Relaxed surfaces of ReCu2Cl6 (R-3)

Miller indices refer to the conventional cell with roughly a = 6.2 Å, c = 17.4 Å. A slab's termination, or an adsorbate's site, needn't be the most stable one. Unless it was free, the lattice is the bulk crystal's, which may come from another functional.

A (0001) slab with CO added as an adsorbate (1 C, 24 Cl, 8 Cu, 1 O and 4 Re atoms), relaxed in r2SCAN+rVV10 with the first 18 atoms held:
38
Lattice="6.2072 0 0 0.0324 10.6972 0 0 0 23.0273" pbc="T T F"
Cl 5.208 1.93 5.997
Cl 1.946 3.473 5.996
Cl 5.354 5.256 5.988
Cl 2.121 7.279 5.997
Cl 5.066 8.821 5.996
Cl 2.267 10.605 5.988
Cu 3.151 5.321 6.256
Cu 0.063 10.67 6.256
Re 0.025 3.553 7.375
Re 3.145 8.902 7.375
Cu 3.108 1.784 8.718
Cu 0.021 7.133 8.718
Cl 0.89 1.844 8.78
Cl 4.313 3.65 8.773
Cl 1.061 5.166 8.772
Cl 4.01 7.193 8.78
Cl 1.225 8.998 8.773
Cl 4.181 10.515 8.772
Cl 5.041 1.669 11.75
Cl 2.254 3.467 11.733
Cl 5.206 5.496 11.732
Cl 1.945 7.018 11.746
Cl 2.087 0.149 11.774
Cu 0.04 3.535 11.791
Cl 5.372 8.815 11.753
Cu 3.153 8.874 11.835
Re 3.122 1.784 13.144
Re 0.033 7.087 13.13
Cu 0.049 10.684 14.265
Cl 4.018 0.089 14.539
Cl 1.213 1.847 14.541
Cl 4.172 3.431 14.482
Cl 0.929 5.37 14.492
Cl 4.286 7.182 14.481
Cl 1.046 8.709 14.536
Cu 3.122 5.339 15.293
C 3.107 5.351 17.113
O 3.099 5.36 18.246

A (0001) slab (24 Cl, 8 Cu and 4 Re atoms), relaxed in r2SCAN+rVV10 with the first 18 atoms held:
36
Lattice="6.2072 0 0 0.0324 10.6972 0 0 0 23.0273" pbc="T T F"
Cl 5.208 1.93 5.997
Cl 1.946 3.473 5.996
Cl 5.354 5.256 5.988
Cl 2.121 7.279 5.997
Cl 5.066 8.821 5.996
Cl 2.267 10.605 5.988
Cu 3.151 5.321 6.256
Cu 0.063 10.67 6.256
Re 0.025 3.553 7.375
Re 3.145 8.902 7.375
Cu 3.108 1.784 8.718
Cu 0.021 7.133 8.718
Cl 0.89 1.844 8.78
Cl 4.313 3.65 8.773
Cl 1.061 5.166 8.772
Cl 4.01 7.193 8.78
Cl 1.225 8.998 8.773
Cl 4.181 10.515 8.772
Cl 2.082 0.15 11.748
Cl 5.038 1.667 11.745
Cl 2.253 3.472 11.739
Cl 5.201 5.501 11.747
Cl 1.95 7.015 11.744
Cl 5.373 8.823 11.74
Cu 0.034 3.534 11.8
Cu 3.154 8.88 11.802
Re 3.119 1.765 13.144
Re 0.032 7.113 13.144
Cu 3.115 5.346 14.253
Cu 6.236 10.693 14.259
Cl 4 0.063 14.53
Cl 1.2 1.845 14.524
Cl 4.144 3.389 14.519
Cl 0.912 5.41 14.528
Cl 4.319 7.194 14.523
Cl 1.057 8.736 14.521

A (0001) slab (24 Cl, 8 Cu and 4 Re atoms), relaxed in HSE06+D4 with the first 18 atoms held:
36
Lattice="6.2072 0 0 0.0324 10.6972 0 0 0 23.0273" pbc="T T F"
Cl 5.208 1.93 5.997
Cl 1.946 3.473 5.996
Cl 5.354 5.256 5.988
Cl 2.121 7.279 5.997
Cl 5.066 8.821 5.996
Cl 2.267 10.605 5.988
Cu 3.151 5.321 6.256
Cu 0.063 10.67 6.256
Re 0.025 3.553 7.375
Re 3.145 8.902 7.375
Cu 3.108 1.784 8.718
Cu 0.021 7.133 8.718
Cl 0.89 1.844 8.78
Cl 4.313 3.65 8.773
Cl 1.061 5.166 8.772
Cl 4.01 7.193 8.78
Cl 1.225 8.998 8.773
Cl 4.181 10.515 8.772
Cl 2.074 0.179 11.77
Cl 5.017 1.653 11.769
Cu 0.029 3.536 11.83
Cl 2.272 3.464 11.765
Cl 5.194 5.528 11.77
Cl 1.929 7.001 11.769
Cl 5.391 8.813 11.765
Cu 3.149 8.885 11.83
Re 3.119 1.766 13.167
Re 0.031 7.115 13.167
Cu 3.119 5.346 14.3
Cu 0.032 10.694 14.3
Cl 3.976 0.076 14.558
Cl 1.222 1.866 14.553
Cl 4.151 3.359 14.551
Cl 0.889 5.425 14.558
Cl 4.342 7.215 14.553
Cl 1.064 8.708 14.551

A (0001) slab with CO added as an adsorbate (1 C, 24 Cl, 8 Cu, 1 O and 4 Re atoms), relaxed in HSE06+D4 with the first 18 atoms held:
38
Lattice="6.2072 0 0 0.0324 10.6972 0 0 0 23.0273" pbc="T T F"
Cl 5.208 1.93 5.997
Cl 1.946 3.473 5.996
Cl 5.354 5.256 5.988
Cl 2.121 7.279 5.997
Cl 5.066 8.821 5.996
Cl 2.267 10.605 5.988
Cu 3.151 5.321 6.256
Cu 0.063 10.67 6.256
Re 0.025 3.553 7.375
Re 3.145 8.902 7.375
Cu 3.108 1.784 8.718
Cu 0.021 7.133 8.718
Cl 0.89 1.844 8.78
Cl 4.313 3.65 8.773
Cl 1.061 5.166 8.772
Cl 4.01 7.193 8.78
Cl 1.225 8.998 8.773
Cl 4.181 10.515 8.772
Cl 2.073 0.177 11.81
Cl 5.028 1.648 11.787
Cu 0.036 3.542 11.823
Cl 2.278 3.471 11.775
Cl 5.185 5.526 11.766
Cl 1.934 6.99 11.783
Cl 5.399 8.819 11.789
Cu 3.15 8.876 11.866
Re 3.125 1.787 13.173
Re 0.034 7.091 13.157
Cu 0.056 10.684 14.283
Cl 4.191 3.402 14.513
Cl 0.889 5.374 14.521
Cl 4.306 7.219 14.508
Cl 3.995 0.094 14.569
Cl 1.232 1.875 14.573
Cl 1.067 8.683 14.565
Cu 3.122 5.345 15.272
C 3.105 5.356 17.134
O 3.095 5.365 18.258
